Relaxed structures: V3Cr5

In V3Cr5, one V atom in 12 (site 1 of 2) was replaced by Mn or Nb. All runs used one cell of 32 atoms, in which the atoms and the lattice relaxed.

V3Cr5 (Cmmm), relaxed in r2SCAN:
{"group": "Cmmm", "cell": {"a": 5.752, "b": 8.148, "c": 4.068}, "sites": [["Cr", "2b", 0, 0.5, 0], ["Cr", "4e", 0.25, 0.25, 0], ["Cr", "4h", 0.2469, 0.5, 0.5], ["V", "2a", 0, 0, 0], ["V", "4j", 0, 0.2501, 0.5]]}

V3Cr5 (Cmmm), relaxed in HSE06:
{"group": "Cmmm", "cell": {"a": 5.714, "b": 8.078, "c": 4.05}, "sites": [["Cr", "2b", 0, 0.5, 0], ["Cr", "4e", 0.25, 0.25, 0], ["Cr", "4h", 0.2462, 0.5, 0.5], ["V", "2a", 0, 0, 0], ["V", "4j", 0, 0.2493, 0.5]]}

V3Cr5 (Cmmm), relaxed in HISS (doubtful: it relaxed to a cell whose proportions differ from the given one's by over 8%):
{"group": "Cmmm", "cell": {"a": 5.693, "b": 7.723, "c": 4.235}, "sites": [["Cr", "2b", 0, 0.5, 0], ["Cr", "4e", 0.25, 0.25, 0], ["Cr", "4h", 0.2471, 0.5, 0.5], ["V", "2a", 0, 0, 0], ["V", "4j", 0, 0.2472, 0.5]]}

Mn substituting for V (site 1 of 2) in V3Cr5 (Cmmm), 1 in 12, relaxed in r2SCAN:
{"group": "Fmmm", "cell": {"a": 8.119, "b": 11.488, "c": 16.245}, "sites": [["Cr", "8h", 0, 0.2488, 0], ["Cr", "8i", 0, 0, 0.2499], ["Cr", "16k", 0.25, 0.1235, 0.25], ["Cr", "16m", 0, 0.1235, 0.1237], ["Cr", "16m", 0, 0.1256, 0.3758], ["Cr", "16o", 0.247, 0.1255, 0], ["Mn", "4a", 0, 0, 0], ["V", "4b", 0, 0, 0.5], ["V", "8c", 0, 0.25, 0.25], ["V", "16j", 0.25, 0.25, 0.1246], ["V", "16n", 0.2496, 0, 0.1245]]}

Mn substituting for V (site 1 of 2) in V3Cr5 (Cmmm), 1 in 12, relaxed in PBEsol:
{"group": "Fmmm", "cell": {"a": 8.073, "b": 11.423, "c": 16.145}, "sites": [["Cr", "8h", 0, 0.2486, 0], ["Cr", "8i", 0, 0, 0.25], ["Cr", "16k", 0.25, 0.1237, 0.25], ["Cr", "16m", 0, 0.1237, 0.1239], ["Cr", "16m", 0, 0.1255, 0.3758], ["Cr", "16o", 0.2474, 0.1254, 0], ["Mn", "4a", 0, 0, 0], ["V", "4b", 0, 0, 0.5], ["V", "8c", 0, 0.25, 0.25], ["V", "16j", 0.25, 0.25, 0.1245], ["V", "16n", 0.2493, 0, 0.1246]]}

Mn substituting for V (site 1 of 2) in V3Cr5 (Cmmm), 1 in 12, relaxed in HSE06:
{"group": "Fmmm", "cell": {"a": 8.065, "b": 11.412, "c": 16.157}, "sites": [["Cr", "8h", 0, 0.2488, 0], ["Cr", "8i", 0, 0, 0.2497], ["Cr", "16k", 0.25, 0.1231, 0.25], ["Cr", "16m", 0, 0.1231, 0.1234], ["Cr", "16m", 0, 0.1257, 0.376], ["Cr", "16o", 0.2461, 0.1256, 0], ["Mn", "4a", 0, 0, 0], ["V", "4b", 0, 0, 0.5], ["V", "8c", 0, 0.25, 0.25], ["V", "16j", 0.25, 0.25, 0.1248], ["V", "16n", 0.2499, 0, 0.3758]]}

Mn substituting for V (site 1 of 2) in V3Cr5 (Cmmm), 1 in 12, relaxed in HISS:
{"group": "Fmmm", "cell": {"a": 8.038, "b": 11.367, "c": 16.111}, "sites": [["Cr", "8h", 0, 0.2487, 0], ["Cr", "8i", 0, 0, 0.2495], ["Cr", "16k", 0.25, 0.1228, 0.25], ["Cr", "16m", 0, 0.1228, 0.1232], ["Cr", "16m", 0, 0.1259, 0.3763], ["Cr", "16o", 0.2454, 0.1256, 0], ["Mn", "4a", 0, 0, 0], ["V", "4b", 0, 0, 0.5], ["V", "8c", 0, 0.25, 0.25], ["V", "16j", 0.25, 0.25, 0.1251], ["V", "16n", 0.2492, 0, 0.376]]}

Nb substituting for V (site 1 of 2) in V3Cr5 (Cmmm), 1 in 12, relaxed in r2SCAN:
{"group": "Fmmm", "cell": {"a": 8.168, "b": 11.557, "c": 16.38}, "sites": [["Cr", "8h", 0, 0.247, 0.5], ["Cr", "8i", 0, 0, 0.2499], ["Cr", "16k", 0.25, 0.1234, 0.25], ["Cr", "16m", 0, 0.1245, 0.3743], ["Cr", "16m", 0, 0.1271, 0.1272], ["Cr", "16o", 0.2452, 0.1281, 0.5], ["Nb", "4a", 0, 0, 0], ["V", "4b", 0, 0, 0.5], ["V", "8c", 0, 0.25, 0.25], ["V", "16j", 0.25, 0.25, 0.1255], ["V", "16n", 0.2475, 0, 0.3735]]}

Nb substituting for V (site 1 of 2) in V3Cr5 (Cmmm), 1 in 12, relaxed in PBEsol:
{"group": "Fmmm", "cell": {"a": 8.123, "b": 11.492, "c": 16.266}, "sites": [["Cr", "8h", 0, 0.2471, 0.5], ["Cr", "8i", 0, 0, 0.2499], ["Cr", "16k", 0.25, 0.1237, 0.25], ["Cr", "16m", 0, 0.1245, 0.3743], ["Cr", "16m", 0, 0.127, 0.1272], ["Cr", "16o", 0.2453, 0.1278, 0.5], ["Nb", "4a", 0, 0, 0], ["V", "4b", 0, 0, 0.5], ["V", "8c", 0, 0.25, 0.25], ["V", "16j", 0.25, 0.25, 0.1253], ["V", "16n", 0.2475, 0, 0.3734]]}

Nb substituting for V (site 1 of 2) in V3Cr5 (Cmmm), 1 in 12, relaxed in HSE06:
{"group": "Fmmm", "cell": {"a": 8.135, "b": 11.485, "c": 16.235}, "sites": [["Cr", "8h", 0, 0.2468, 0.5], ["Cr", "8i", 0, 0, 0.25], ["Cr", "16k", 0.25, 0.123, 0.25], ["Cr", "16m", 0, 0.1244, 0.3741], ["Cr", "16m", 0, 0.1273, 0.1274], ["Cr", "16o", 0.2448, 0.1285, 0.5], ["Nb", "4a", 0, 0, 0], ["V", "4b", 0, 0, 0.5], ["V", "8c", 0, 0.25, 0.25], ["V", "16j", 0.25, 0.25, 0.126], ["V", "16n", 0.2476, 0, 0.3737]]}

Nb substituting for V (site 1 of 2) in V3Cr5 (Cmmm), 1 in 12, relaxed in HISS (doubtful: it relaxed to a cell whose proportions differ from the given one's by over 8%):
{"group": "Fmmm", "cell": {"a": 8.505, "b": 11.449, "c": 15.533}, "sites": [["Cr", "8h", 0, 0.2458, 0.5], ["Cr", "8i", 0, 0, 0.2503], ["Cr", "16k", 0.25, 0.1233, 0.25], ["Cr", "16m", 0, 0.124, 0.3745], ["Cr", "16m", 0, 0.1284, 0.1285], ["Cr", "16o", 0.2459, 0.128, 0.5], ["Nb", "4a", 0, 0, 0], ["V", "4b", 0, 0, 0.5], ["V", "8c", 0, 0.25, 0.25], ["V", "16j", 0.25, 0.25, 0.1267], ["V", "16n", 0.248, 0, 0.3748]]}
